Relaxed structures from a DFT study of these cases:
- a regular Si-Si bond with added H near the interface of SiO2 on Si(001) (model 2)
- a regular Si-Si bond near the interface of SiO2 on Si(001) (model 2)

They can include metastable forms and reference structures, such as a clean host or a free molecule. Learned potentials proposed many of the starting structures, and made any amorphous part.

A periodic cell (H7O84Si167, net moment 1 μB), relaxed in r2SCAN:
258
Lattice="12.1738 0 0 0 12.1738 0 0.0833 -0.0539 29.9199" pbc="T T T"
H 12.125 8.18 0.053
Si 9.072 6.947 0.202
Si 7.03 10.748 0.532
Si 4.107 5.244 0.664
O 7.856 7.93 0.661
Si 0.936 0.405 0.814
O 8.606 5.567 0.91
H 3.528 1.229 1.11
Si 10.065 3.007 1.085
O 3.856 6.794 1.056
Si 11.168 7.751 1.088
O 2.046 11.419 1.139
Si 4.913 1.757 1.215
Si 0.028 4.095 1.216
Si 10.912 11.638 1.251
Si 7.319 8.844 1.933
O 2.981 9.094 1.883
Si 6.146 0.049 2.208
Si 8.735 4.59 2.22
Si 1.134 2.331 2.295
Si 4.737 3.755 2.366
Si 3.539 7.646 2.413
Si 9.924 1.146 2.472
Si 12.059 6.065 2.462
Si 10.993 9.65 2.459
Si 2.511 10.559 2.451
Si 6.741 4.274 3.524
Si 5.591 8.004 3.495
Si 7.933 0.658 3.626
Si 9.033 9.187 3.618
Si 4.352 11.491 3.612
Si 2.958 3.001 3.677
Si 1.799 6.668 3.709
Si 10.268 5.46 3.811
Si 0.634 10.216 3.824
Si 11.644 1.811 3.87
Si 6.137 6.133 4.878
Si 3.674 1.158 4.971
Si 7.314 2.476 4.976
Si 9.643 7.349 5.043
Si 4.937 9.707 5.015
Si 8.49 10.992 5.014
Si 10.965 3.659 5.147
Si 2.396 4.828 5.058
Si 0.042 12.1 5.121
Si 1.223 8.425 5.169
Si 5.5 1.808 6.334
Si 4.312 5.475 6.297
Si 1.89 0.542 6.41
Si 9.11 3.032 6.421
Si 7.858 6.702 6.398
Si 11.505 7.879 6.437
Si 3.105 9.079 6.407
Si 6.704 10.352 6.402
Si 10.332 11.535 6.402
Si 0.61 4.256 6.483
Si 6.094 0.002 7.738
Si 4.94 3.652 7.685
Si 9.729 1.189 7.759
Si 1.213 2.364 7.754
Si 8.506 4.875 7.76
Si 12.151 6.079 7.824
Si 3.681 7.255 7.752
Si 7.279 8.526 7.767
Si 10.935 9.723 7.781
Si 2.479 10.908 7.774
H 2.768 4.457 8.079
Si 3.03 3.141 9.038
Si 7.914 0.582 9.112
Si 11.566 1.768 9.125
Si 6.704 4.252 9.134
Si 1.831 6.719 9.141
Si 5.461 7.922 9.132
Si 9.105 9.118 9.126
Si 0.614 10.337 9.116
Si 4.282 11.582 9.117
Si 10.32 5.463 9.156
Si 3.66 1.217 10.487
Si 7.288 2.388 10.47
Si 10.939 3.6 10.467
Si 2.424 4.901 10.513
Si 6.094 6.104 10.479
Si 9.722 7.317 10.493
Si 1.216 8.545 10.51
Si 4.863 9.765 10.493
Si 8.522 10.945 10.493
Si 12.186 12.133 10.516
Si 9.114 2.96 11.82
Si 0.583 4.247 11.814
Si 4.278 5.489 11.837
Si 6.69 10.371 11.845
Si 1.854 0.574 11.871
Si 5.476 1.8 11.864
Si 7.906 6.731 11.856
Si 11.538 7.942 11.859
Si 3.036 9.193 11.869
Si 10.357 11.501 11.877
Si 8.495 4.826 13.098
Si 12.111 6.077 13.143
Si 3.683 7.346 13.15
Si 9.707 1.134 13.216
Si 1.242 2.437 13.151
Si 4.901 3.659 13.186
Si 7.345 8.602 13.224
Si 10.972 9.72 13.331
Si 6.026 12.131 13.263
Si 2.425 10.95 13.351
Si 1.795 6.74 14.385
Si 11.592 1.79 14.46
Si 3.077 3.039 14.506
Si 6.738 4.268 14.537
Si 10.261 5.429 14.476
Si 5.513 7.964 14.519
Si 7.863 0.52 14.602
Si 9.128 9.165 14.712
Si 0.593 10.348 14.77
Si 4.262 11.505 14.753
Si 2.536 4.982 15.696
Si 10.964 3.599 15.783
Si 6.345 6.204 15.823
Si 7.395 2.445 15.859
Si 9.393 7.113 15.882
Si 12.142 0.141 16.027
Si 3.662 1.284 15.968
Si 1.153 8.35 15.979
Si 4.854 9.573 16.122
Si 8.48 10.985 16.163
O 7.858 6.656 16.448
Si 0.603 4.482 16.955
Si 4.214 6.032 17.037
Si 11.481 7.289 17.136
Si 5.56 1.987 17.204
Si 9.347 2.602 17.193
Si 10.094 0.273 17.259
Si 1.789 0.906 17.349
Si 3.205 8.225 17.295
O 12.117 5.853 17.606
Si 6.743 9.956 17.55
O 5.305 3.329 18.089
H 2.158 11.95 18.238
O 6.026 0.847 18.257
Si 1.449 2.993 18.513
O 11.332 8.088 18.537
O 9.132 3.375 18.651
Si 4.256 4.398 18.706
O 2.998 8.534 18.901
O 2.878 3.602 19.042
Si 6.017 11.606 19.024
O 9.886 10.161 19.19
O 8.829 7.837 19.427
Si 7.275 8.384 19.354
Si 10.476 11.652 19.417
O 6.248 7.115 19.496
Si 10.234 8.641 19.561
O 4.522 11.374 19.618
O 0.46 2.907 19.796
O 12.048 11.67 19.867
O 4.863 4.932 20.107
Si 8.895 3.211 20.25
O 7.054 11.696 20.273
O 7.881 1.983 20.504
Si 2.936 8.334 20.509
H 7.056 9.197 20.573
O 9.637 0.072 20.673
Si 5.372 6.362 20.657
O 2.319 0.031 20.8
O 1.437 7.915 20.947
Si 8.106 0.474 21.037
O 10.302 2.884 20.972
O 8.237 4.506 20.974
O 4.067 7.269 21
O 10.963 8.656 20.994
Si 3.649 11.278 20.972
Si 11.886 2.738 21.209
O 3.242 9.742 21.223
Si 0.745 12.092 21.181
Si 12.193 7.9 21.73
O 0.152 1.294 21.785
O 11.719 6.359 21.798
O 6.307 6.002 21.939
O 4.552 11.739 22.221
O 0.131 3.837 22.298
Si 7.339 4.795 22.307
O 0.661 10.955 22.3
H 7.918 0.362 22.486
O 6.588 3.42 22.753
Si 12.017 5.276 22.947
O 0.113 8.612 23.193
O 8.253 5.232 23.578
Si 12.224 10.191 23.568
O 1.161 5.782 23.712
Si 4.595 0.017 23.766
O 4.961 1.583 23.759
O 10.714 10.741 23.786
O 10.823 5.296 24.017
Si 6.116 2.644 24.098
O 3.138 11.916 24.417
Si 9.429 4.788 24.608
O 5.708 11.4 24.614
O 9.547 3.173 24.716
O 7.333 1.845 24.827
O 8.206 10.644 24.76
O 6.323 8.881 24.945
O 0.965 10.482 24.879
O 3.245 5.214 25.013
O 5.615 6.353 24.957
Si 9.727 11.094 25.019
O 5.502 3.745 25.096
O 9.671 0.536 25.225
Si 1.66 5.399 25.185
Si 6.727 10.395 25.339
Si 8.838 1.913 25.435
Si 4.751 5.099 25.504
Si 2.389 10.974 25.489
O 0.982 3.972 25.601
Si 6.054 7.605 25.879
O 3.321 9.707 25.873
O 9.205 5.455 26.07
O 1.286 6.616 26.192
O 10.304 10.176 26.218
O 2.921 2.453 26.559
O 7.388 7.253 26.719
O 0.458 1.552 26.811
Si 1.383 2.907 26.763
O 4.863 7.91 26.93
O 2.155 11.748 26.886
O 8.776 2.233 27.016
O 6.673 10.542 26.97
O 4.733 5.166 27.121
H 3.63 2.654 27.179
Si 8.284 6.028 27.27
Si 3.735 9 27.28
O 12.02 8.499 27.488
Si 1.096 7.43 27.582
Si 11.128 9.87 27.563
Si 0.905 0.227 27.667
O 7.309 4.819 27.76
O 12.005 11.207 27.844
O 2.428 8.299 27.922
O 5.437 2.921 28.079
O 1.14 3.692 28.139
Si 5.776 4.513 28.154
O 5.509 0.297 28.258
O 4.419 10.059 28.311
Si 5.836 10.87 28.349
O 9.287 0.151 28.487
Si 8.881 1.72 28.529
O 9.162 6.595 28.513
O 0.926 6.279 28.729
O 10.004 9.782 28.754
Si 5.869 1.676 29.038
O 1.274 0.74 29.163
O 7.463 1.821 29.292
Si 1.314 4.786 29.293
O 9.885 2.646 29.393
O 5.496 5.127 29.614
Si 9.395 11.091 29.576
O 2.887 4.714 29.742

A periodic cell (H7O84Si167, charge +1), relaxed in r2SCAN:
258
Lattice="12.1738 0 0 0 12.1738 0 0.0833 -0.0539 29.9199" pbc="T T T"
H 12.143 8.177 0.052
Si 9.079 6.947 0.195
Si 7.034 10.743 0.524
Si 4.119 5.242 0.656
O 7.863 7.93 0.655
Si 0.942 0.399 0.803
O 8.616 5.574 0.922
H 3.536 1.222 1.116
Si 10.076 2.999 1.075
O 3.877 6.793 1.051
Si 11.175 7.75 1.077
O 2.053 11.415 1.134
Si 4.921 1.752 1.206
Si 0.037 4.088 1.203
Si 10.917 11.635 1.244
Si 7.324 8.841 1.924
O 2.994 9.091 1.883
Si 6.158 0.047 2.199
Si 8.749 4.58 2.213
Si 1.142 2.324 2.284
Si 4.747 3.749 2.358
Si 12.061 6.058 2.449
Si 3.551 7.641 2.404
Si 2.522 10.558 2.443
Si 9.93 1.14 2.469
Si 11 9.647 2.452
Si 6.756 4.254 3.512
Si 5.599 7.993 3.494
Si 7.939 0.651 3.624
Si 9.039 9.182 3.608
Si 4.364 11.489 3.601
Si 2.967 2.989 3.663
Si 1.803 6.663 3.687
Si 10.282 5.449 3.81
Si 0.642 10.215 3.813
Si 11.657 1.797 3.86
Si 6.16 6.111 4.865
Si 3.687 1.152 4.966
Si 7.321 2.466 4.979
Si 2.403 4.824 5.03
Si 9.641 7.342 5.031
Si 4.949 9.707 5.004
Si 8.497 10.984 5.008
Si 10.973 3.637 5.139
Si 1.23 8.418 5.147
Si 0.054 12.093 5.119
Si 5.501 1.812 6.338
Si 4.329 5.436 6.26
Si 1.902 0.545 6.405
Si 9.119 3.024 6.421
Si 7.864 6.694 6.399
Si 11.506 7.893 6.41
Si 3.105 9.084 6.384
Si 6.711 10.35 6.398
Si 10.339 11.534 6.394
Si 0.629 4.237 6.459
Si 6.108 0 7.735
Si 4.901 3.638 7.707
Si 3.756 7.248 7.673
Si 9.742 1.184 7.76
Si 1.257 2.375 7.767
Si 8.504 4.864 7.76
Si 12.091 6.059 7.769
Si 7.28 8.522 7.764
Si 10.924 9.718 7.774
Si 2.506 10.909 7.77
Si 1.934 6.405 8.889
Si 7.926 0.578 9.114
Si 11.583 1.782 9.116
Si 3.094 2.976 9.1
Si 6.697 4.235 9.126
Si 5.474 7.899 9.143
Si 9.101 9.12 9.129
Si 0.605 10.386 9.082
Si 4.309 11.557 9.121
Si 10.311 5.45 9.17
H 1.752 7.587 9.953
Si 12.188 -0.017 10.532
Si 3.684 1.172 10.506
Si 7.294 2.381 10.472
Si 10.941 3.591 10.473
Si 2.474 4.779 10.476
Si 6.111 6.084 10.479
Si 9.716 7.318 10.49
Si 4.878 9.749 10.494
Si 8.526 10.944 10.499
Si 1.126 8.831 10.737
Si 9.116 2.957 11.826
Si 0.595 4.245 11.795
Si 4.285 5.485 11.821
Si 1.864 0.573 11.892
Si 5.492 1.789 11.879
Si 7.912 6.726 11.866
Si 11.482 7.939 11.922
Si 6.699 10.365 11.857
Si 10.356 11.507 11.886
Si 3.09 9.244 11.95
Si 8.504 4.822 13.104
Si 9.711 1.138 13.229
Si 1.251 2.446 13.159
Si 4.904 3.656 13.187
Si 12.136 6.065 13.151
Si 3.681 7.33 13.159
Si 7.352 8.598 13.235
Si 6.038 12.127 13.28
Si 10.959 9.746 13.371
Si 2.437 10.991 13.413
Si 1.803 6.739 14.405
Si 11.6 1.792 14.467
Si 3.086 3.041 14.517
Si 6.743 4.267 14.538
Si 10.274 5.423 14.478
Si 5.517 7.957 14.526
Si 7.872 0.516 14.618
Si 9.12 9.17 14.741
Si 0.597 10.351 14.802
Si 4.286 11.52 14.793
Si 2.547 4.981 15.712
Si 10.975 3.598 15.793
Si 6.351 6.198 15.831
Si 7.401 2.447 15.864
Si 9.405 7.109 15.89
Si 12.144 0.148 16.045
Si 3.672 1.298 15.994
Si 1.16 8.348 15.998
Si 4.864 9.568 16.136
Si 8.479 10.99 16.189
O 7.87 6.645 16.443
Si 0.614 4.477 16.97
Si 4.226 6.029 17.053
Si 5.575 1.997 17.223
Si 9.351 2.608 17.201
Si 11.487 7.283 17.153
Si 10.096 0.279 17.278
Si 3.217 8.222 17.311
Si 1.796 0.903 17.365
O 12.127 5.848 17.614
Si 6.747 9.951 17.57
O 5.332 3.337 18.112
H 2.167 11.937 18.241
O 6.045 0.843 18.254
Si 1.46 2.987 18.531
O 11.336 8.086 18.546
O 9.134 3.385 18.651
Si 4.27 4.396 18.726
O 3.009 8.533 18.911
O 2.894 3.591 19.044
Si 6.02 11.608 19.037
O 9.893 10.161 19.19
O 8.836 7.836 19.435
Si 7.282 8.38 19.374
Si 10.479 11.651 19.435
O 6.25 7.114 19.506
Si 10.24 8.642 19.573
O 4.52 11.389 19.619
O 0.469 2.904 19.807
O 12.053 11.672 19.875
O 4.861 4.939 20.126
Si 8.898 3.214 20.253
O 7.058 11.695 20.281
O 7.887 1.981 20.495
Si 2.943 8.34 20.523
H 7.064 9.196 20.589
O 9.637 0.065 20.689
Si 5.378 6.368 20.676
O 2.321 0.039 20.803
Si 8.107 0.477 21.047
O 10.307 2.881 20.967
O 8.241 4.507 20.977
O 4.075 7.279 21.015
O 1.443 7.921 20.951
O 10.971 8.661 21.002
Si 3.652 11.289 20.978
Si 11.888 2.736 21.219
O 3.249 9.752 21.226
Si 0.749 12.093 21.192
Si 12.2 7.901 21.737
O 0.15 1.291 21.794
O 11.727 6.36 21.796
O 6.317 6.006 21.95
O 4.56 11.75 22.221
O 0.133 3.837 22.302
Si 7.346 4.794 22.314
O 0.672 10.951 22.304
H 7.913 0.375 22.494
O 6.591 3.42 22.753
Si 12.024 5.279 22.948
O 0.121 8.609 23.2
O 8.262 5.227 23.583
Si 12.231 10.188 23.573
O 1.172 5.782 23.707
Si 4.6 0.02 23.77
O 4.965 1.586 23.767
O 10.721 10.739 23.785
O 10.832 5.3 24.019
Si 6.124 2.643 24.1
O 3.143 11.911 24.417
Si 9.441 4.786 24.61
O 5.714 11.4 24.615
O 9.563 3.171 24.717
O 7.344 1.843 24.821
O 8.213 10.644 24.758
O 6.33 8.88 24.942
O 0.97 10.48 24.885
O 3.254 5.205 25.01
O 5.621 6.353 24.956
Si 9.734 11.092 25.018
O 5.518 3.745 25.103
O 9.681 0.534 25.226
Si 1.67 5.395 25.18
Si 6.734 10.393 25.334
Si 8.848 1.911 25.43
Si 4.759 5.098 25.502
Si 2.397 10.97 25.49
O 0.988 3.97 25.596
Si 6.062 7.604 25.877
O 3.329 9.703 25.873
O 9.219 5.451 26.072
O 1.298 6.612 26.189
O 10.309 10.173 26.218
O 2.927 2.438 26.542
O 7.398 7.25 26.717
O 0.463 1.548 26.806
Si 1.393 2.9 26.751
O 4.875 7.909 26.932
O 2.163 11.743 26.888
O 8.779 2.229 27.013
O 6.679 10.539 26.968
O 4.738 5.165 27.121
H 3.64 2.647 27.154
Si 8.292 6.024 27.265
Si 3.742 8.994 27.278
O 12.029 8.495 27.487
Si 1.105 7.426 27.576
Si 11.137 9.866 27.559
Si 0.91 0.224 27.661
O 7.319 4.816 27.759
O 12.011 11.204 27.847
O 2.437 8.292 27.924
O 5.447 2.917 28.073
O 1.163 3.683 28.133
Si 5.785 4.51 28.146
O 5.513 0.293 28.257
O 4.423 10.054 28.313
Si 5.837 10.865 28.34
O 9.29 0.142 28.483
Si 8.886 1.712 28.522
O 9.169 6.589 28.512
O 0.932 6.274 28.725
O 10.015 9.774 28.755
Si 5.877 1.673 29.028
O 1.277 0.739 29.159
O 7.47 1.813 29.293
Si 1.325 4.782 29.28
O 9.894 2.633 29.39
O 5.509 5.117 29.612
Si 9.4 11.083 29.567
O 2.893 4.713 29.748

A periodic cell (H7O84Si167, charge +1), relaxed in r2SCAN:
258
Lattice="12.1738 0 0 0 12.1738 0 0.0833 -0.0539 29.9199" pbc="T T T"
H 12.14 8.187 0.049
Si 9.073 6.962 0.192
Si 7.027 10.759 0.518
O 7.858 7.952 0.638
Si 4.113 5.259 0.651
Si 0.937 0.416 0.799
O 8.605 5.6 0.934
O 3.872 6.81 1.044
H 3.531 1.241 1.116
Si 10.064 3.017 1.075
Si 11.169 7.766 1.074
O 2.048 11.432 1.127
Si 4.916 1.773 1.2
Si 0.027 4.104 1.2
Si 10.911 11.656 1.243
Si 7.315 8.855 1.913
O 2.991 9.11 1.879
Si 6.156 0.069 2.19
Si 8.737 4.597 2.219
Si 1.135 2.342 2.281
Si 4.741 3.769 2.356
Si 12.054 6.074 2.446
Si 3.546 7.658 2.398
Si 10.995 9.666 2.446
Si 2.518 10.577 2.437
Si 9.925 1.16 2.472
Si 6.741 4.276 3.523
Si 5.594 8.004 3.489
Si 7.932 0.669 3.623
Si 9.027 9.201 3.593
Si 4.362 11.515 3.589
Si 2.961 3.01 3.661
Si 1.797 6.682 3.683
Si 10.279 5.46 3.809
Si 0.637 10.236 3.807
Si 11.654 1.819 3.863
Si 6.133 6.128 4.885
Si 3.683 1.173 4.961
Si 7.313 2.483 4.98
Si 2.393 4.844 5.028
Si 9.62 7.358 5.009
Si 4.955 9.734 4.982
Si 8.493 10.998 5.002
Si 1.222 8.44 5.14
Si 0.051 12.113 5.118
Si 10.977 3.658 5.151
Si 5.492 1.831 6.34
Si 4.288 5.473 6.29
Si 1.899 0.573 6.404
Si 9.117 3.035 6.418
Si 7.858 6.705 6.395
Si 11.476 7.919 6.382
Si 3.109 9.135 6.353
Si 6.709 10.362 6.394
Si 10.335 11.547 6.389
Si 0.632 4.273 6.473
Si 6.103 0.011 7.732
Si 4.897 3.661 7.713
Si 3.726 7.318 7.679
Si 9.737 1.193 7.755
Si 1.244 2.398 7.77
Si 8.505 4.873 7.756
Si 12.08 6.103 7.751
Si 7.281 8.529 7.76
Si 10.929 9.736 7.769
Si 2.488 10.931 7.764
Si 1.734 7.019 8.894
Si 7.927 0.575 9.11
Si 11.582 1.772 9.114
Si 3.105 2.939 9.099
Si 6.702 4.234 9.126
Si 5.474 7.909 9.138
Si 9.108 9.119 9.121
Si 0.613 10.361 9.097
Si 4.311 11.539 9.113
Si 10.314 5.465 9.161
H 2.198 5.713 9.666
Si 3.694 1.14 10.514
Si 7.298 2.376 10.47
Si 10.94 3.589 10.456
Si 6.113 6.081 10.469
Si 9.72 7.318 10.491
Si 1.206 8.596 10.542
Si 4.887 9.741 10.498
Si 8.531 10.939 10.494
Si 12.192 12.14 10.519
Si 2.549 4.557 10.691
Si 9.123 2.949 11.823
Si 0.555 4.205 11.85
Si 1.865 0.54 11.886
Si 5.504 1.769 11.88
Si 4.343 5.468 11.884
Si 7.914 6.721 11.862
Si 11.532 7.926 11.864
Si 3.065 9.178 11.877
Si 6.709 10.355 11.854
Si 10.366 11.491 11.878
Si 8.508 4.814 13.101
Si 9.717 1.12 13.22
Si 1.256 2.396 13.181
Si 4.933 3.616 13.22
Si 12.13 6.07 13.153
Si 3.687 7.327 13.165
Si 7.358 8.588 13.233
Si 10.983 9.711 13.338
Si 6.046 12.107 13.281
Si 2.436 10.926 13.37
Si 1.808 6.722 14.404
Si 11.596 1.763 14.479
Si 3.092 3.018 14.528
Si 10.276 5.412 14.48
Si 5.526 7.948 14.527
Si 7.881 0.5 14.614
Si 6.767 4.249 14.557
Si 9.141 9.151 14.721
Si 0.602 10.326 14.784
Si 4.277 11.485 14.766
Si 2.551 4.965 15.712
Si 10.978 3.582 15.791
Si 6.357 6.187 15.835
Si 7.415 2.423 15.872
Si 9.409 7.098 15.889
Si 12.152 0.116 16.045
Si 3.674 1.26 15.986
Si 1.163 8.332 15.994
Si 4.868 9.555 16.134
Si 8.494 10.969 16.177
O 7.873 6.64 16.446
Si 0.617 4.461 16.968
Si 4.228 6.016 17.052
Si 5.577 1.971 17.216
Si 9.363 2.586 17.206
Si 11.491 7.268 17.152
Si 10.105 0.257 17.276
Si 3.218 8.21 17.309
Si 1.8 0.881 17.365
O 12.129 5.832 17.612
Si 6.755 9.939 17.562
O 5.321 3.317 18.092
H 2.169 11.917 18.244
O 6.05 0.831 18.26
Si 1.461 2.97 18.528
O 11.338 8.068 18.547
O 9.147 3.364 18.656
Si 4.27 4.379 18.719
O 3.006 8.524 18.908
O 2.893 3.578 19.044
Si 6.029 11.593 19.036
O 9.896 10.147 19.187
O 8.837 7.823 19.433
Si 7.283 8.366 19.366
Si 10.485 11.635 19.435
O 6.25 7.101 19.494
Si 10.241 8.628 19.572
O 4.529 11.369 19.617
O 0.467 2.889 19.802
O 12.057 11.659 19.874
O 4.872 4.918 20.116
Si 8.905 3.198 20.258
O 7.066 11.679 20.281
O 7.892 1.967 20.5
Si 2.945 8.327 20.52
H 7.059 9.181 20.582
O 9.644 0.052 20.688
Si 5.38 6.351 20.664
O 2.327 0.021 20.799
Si 8.114 0.462 21.049
O 10.311 2.867 20.977
O 8.247 4.495 20.974
O 4.073 7.257 21.003
O 1.444 7.915 20.954
O 10.971 8.653 21.001
Si 3.659 11.273 20.976
Si 11.895 2.724 21.22
O 3.261 9.735 21.227
Si 0.756 12.08 21.19
Si 12.2 7.894 21.738
O 0.162 1.281 21.794
O 11.726 6.352 21.791
O 6.32 5.998 21.939
O 4.563 11.743 22.22
O 0.141 3.831 22.299
Si 7.35 4.788 22.309
O 0.675 10.939 22.303
H 7.919 0.358 22.496
O 6.595 3.416 22.75
Si 12.026 5.272 22.943
O 0.116 8.602 23.202
O 8.263 5.229 23.577
Si 12.229 10.182 23.573
O 1.171 5.784 23.702
Si 4.598 0.021 23.766
O 4.962 1.587 23.761
O 10.721 10.739 23.785
O 10.833 5.294 24.014
Si 6.121 2.644 24.096
O 3.139 11.913 24.411
Si 9.44 4.787 24.606
O 5.711 11.405 24.615
O 9.557 3.171 24.712
O 7.338 1.844 24.823
O 8.211 10.649 24.755
O 6.33 8.886 24.942
O 0.969 10.477 24.885
O 3.253 5.216 25.005
O 5.623 6.36 24.951
Si 9.733 11.096 25.016
O 5.513 3.75 25.094
O 9.679 0.537 25.224
Si 1.669 5.404 25.176
Si 6.732 10.4 25.334
Si 8.844 1.913 25.428
Si 4.759 5.105 25.495
Si 2.394 10.973 25.487
O 0.987 3.981 25.596
Si 6.062 7.609 25.875
O 3.329 9.709 25.872
O 9.217 5.453 26.068
O 1.294 6.623 26.182
O 10.305 10.179 26.218
O 2.925 2.446 26.541
Si 1.391 2.909 26.749
O 7.399 7.255 26.714
O 0.461 1.557 26.8
O 4.875 7.914 26.93
O 2.159 11.75 26.883
O 8.777 2.237 27.009
O 6.678 10.549 26.967
O 4.737 5.174 27.113
H 3.639 2.659 27.15
Si 8.292 6.028 27.262
Si 3.742 8.999 27.276
O 12.027 8.505 27.485
Si 1.103 7.435 27.571
Si 11.135 9.875 27.559
Si 0.907 0.233 27.656
O 7.317 4.822 27.757
O 12.007 11.215 27.844
O 2.436 8.298 27.92
O 5.441 2.928 28.066
O 1.16 3.689 28.133
Si 5.782 4.52 28.142
O 5.502 0.304 28.252
O 4.422 10.06 28.311
Si 5.832 10.877 28.337
O 9.287 0.153 28.479
Si 8.88 1.722 28.519
O 9.168 6.591 28.511
O 0.925 6.282 28.718
O 10.014 9.786 28.756
Si 5.869 1.683 29.022
O 1.273 0.753 29.154
O 7.462 1.819 29.287
Si 1.319 4.792 29.277
O 9.883 2.646 29.39
O 5.502 5.13 29.606
Si 9.397 11.096 29.565
O 2.886 4.727 29.747
